Relaxed surfaces of La3BiO6 (I213)

Miller indices refer to the conventional cell with roughly a = 11.4 Å. A slab's termination, or an adsorbate's site, needn't be the most stable one. Unless it was free, the lattice is the bulk crystal's, which may come from another functional.

A (211) slab (20 Bi, 60 La and 120 O atoms), relaxed in r2SCAN with the first 50 atoms held:
200
Lattice="9.8151 0 0 0 16.0281 0 0 0 38.7884" pbc="T T F"
O 1.055 8.266 17.088
O 5.882 15.997 17.074
La 3.462 12.254 17.21
Bi 3.281 0 17.32
O 5.418 4.038 17.402
Bi 3.281 7.992 17.358
O 0.496 3.755 17.483
La 3.066 3.755 17.491
O 5.882 7.794 17.508
O 5.826 12.241 17.547
O 1.055 0.097 17.692
O 1.066 11.924 17.684
La 6.353 2.004 18.232
O 3.768 10.024 18.215
La 6.338 10.018 18.211
La 6.749 5.758 18.356
O 8.689 14.059 18.447
O 8.689 9.953 18.5
O 9.048 6.295 18.627
La 6.338 14.277 18.647
O 3.926 1.661 18.707
O 3.768 14.27 18.651
La 0.206 8.266 19.513
O 7.598 3.658 19.569
Bi 0.009 4.029 19.671
Bi 9.788 12.021 19.659
O 2.61 4.257 19.768
O 2.504 7.764 19.842
La 9.625 15.795 19.793
O 7.198 0.349 19.852
O 0.654 1.997 20.416
O 5.776 5.976 20.507
O 5.826 10.082 20.524
O 1.066 13.779 20.562
La 3.462 9.784 20.681
O 1.066 10.36 20.73
O 5.826 13.74 20.905
La 3.081 2.237 20.95
La 3.477 6.011 21.106
La 3.462 14.025 21.085
O 4.327 0.252 21.715
O 9.154 7.983 21.701
La 6.734 4.24 21.837
Bi 6.552 8.014 21.947
O 8.689 12.052 22.029
Bi 6.552 16.006 21.985
O 3.768 11.769 22.11
La 6.338 11.769 22.118
O 9.154 15.809 22.134
O 9.098 4.227 22.174
O 8.888 0.109 8.006
O 8.749 4.105 8.139
Bi 6.897 7.868 8.206
La 6.862 12.168 8.196
O 9.086 12.119 8.317
Bi 6.734 0.108 8.429
La 6.377 3.857 8.389
O 7.096 9.875 8.437
O 4.134 3.385 8.459
O 8.923 7.734 8.518
La 9.692 2.064 8.967
La 0.012 10.011 8.993
La 0.316 5.739 9.143
O 7.289 14.229 9.11
La 9.775 14.248 9.328
O 7.359 1.987 9.371
O 2.514 6.252 9.433
O 2.174 9.727 9.372
O 2.246 13.786 9.58
O 6.061 7.693 10.102
O 6.086 11.969 10.194
O 5.653 0.021 10.297
O 1.122 3.662 10.252
Bi 3.37 4.067 10.308
La 3.446 8.163 10.332
O 0.693 0.38 10.531
O 6.038 4.321 10.487
Bi 3.343 12.163 10.534
La 3.243 15.84 10.647
O 9.115 10.211 11.12
O 9.132 5.924 11.214
O 3.871 2.083 11.292
La 6.713 9.985 11.386
O 9.094 13.736 11.494
O 4.279 13.808 11.49
La 6.282 2.082 11.649
La 6.667 14.009 11.588
O 4.439 9.872 11.787
La 6.864 6.026 11.899
O 2.492 7.896 12.438
O 2.258 12.031 12.433
O 7.726 0.33 12.469
La 0.221 4.195 12.591
Bi 0.045 8.012 12.689
Bi 0.026 15.999 12.694
La 9.626 11.823 12.796
O 7.151 11.718 12.95
O 2.727 15.828 12.864
O 7.58 8.119 13.014
O 7.648 3.978 13.092
O 2.481 4.217 13.095
O 0.522 1.965 13.569
La 3.095 2.027 13.627
La 3.112 9.954 13.629
O 5.406 6.121 13.728
La 3.547 13.792 13.776
O 5.469 1.906 13.871
O 5.821 14.289 13.931
La 3.065 6.234 14.047
O 0.45 6.309 14.025
O 0.648 9.714 14.024
La 6.784 0.21 14.86
O 4.336 11.693 14.921
Bi 6.534 3.986 15.016
Bi 6.597 12.065 15.033
La 6.36 7.805 15.136
O 9.241 12.281 15.095
O 3.927 8.354 15.232
O 9.076 15.769 15.203
O 7.223 10.024 15.791
O 2.552 2.048 15.938
O 7.594 5.773 15.921
O 2.503 13.988 15.882
La 0.196 1.762 16.051
O 7.619 2.36 16.079
O 2.542 5.735 16.297
La 9.63 10.255 16.307
La 0.175 6.011 16.46
La 0.211 14.025 16.487
O 4.346 3.909 22.288
O 4.334 8.106 22.317
O 7.041 2.017 22.832
La 9.603 2.017 22.84
La 9.628 10.032 22.866
La 0.21 13.761 23.018
O 2.141 1.96 23.144
O 2.149 6.055 23.081
O 7.036 6.268 23.299
La 9.602 6.251 23.253
O 2.489 14.318 23.256
O 7.202 9.654 23.354
La 3.487 0.259 24.111
O 1.062 11.648 24.188
Bi 3.251 4.025 24.307
Bi 3.218 12.03 24.343
La 3.124 7.771 24.407
O 5.962 12.262 24.38
O 5.799 15.84 24.428
O 0.637 8.336 24.508
O 9.026 2.294 25.13
O 3.941 9.991 25.05
O 4.367 5.805 25.22
O 9.099 14.008 25.222
La 6.71 1.841 25.301
O 4.335 2.337 25.336
O 9.081 5.753 25.511
La 6.323 10.26 25.548
La 6.738 6.098 25.744
La 6.736 14.054 25.67
O 2.539 15.949 26.267
Bi 9.786 0.032 26.417
O 7.525 8.271 26.481
O 2.152 4.077 26.573
Bi 0.187 7.934 26.567
O 2.505 7.766 26.712
La 0.19 12.284 26.722
O 2.566 12.298 26.737
La 9.646 3.85 26.764
O 7.555 0.143 26.879
O 7.1 3.88 26.86
O 7.473 12.001 27.023
O 0.443 9.958 27.303
La 3.086 1.997 27.475
O 5.284 14.149 27.488
La 3.042 9.996 27.561
La 3.484 5.741 27.69
O 5.409 9.949 27.751
La 3.015 14.367 27.837
O 0.608 1.708 27.88
O 0.397 14.604 27.922
O 5.805 6.361 28.019
O 4.503 3.588 28.414
La 6.825 8.367 28.716
O 3.976 0.252 28.847
Bi 6.362 11.969 28.837
Bi 6.476 4.052 28.88
La 6.208 15.85 28.888
O 9.268 4.272 29.238
O 0.664 12.192 29.189
O 7.14 1.981 29.393
O 2.171 5.884 29.533
O 8.987 7.799 29.515
O 2.349 9.5 29.606
La 0.243 10.017 29.747
O 7.626 10.524 29.697
O 7.271 13.853 29.686
La 9.36 1.941 29.902
La 9.471 14.011 30.092
La 0.297 6.033 30.312
O 9.616 0.041 30.903
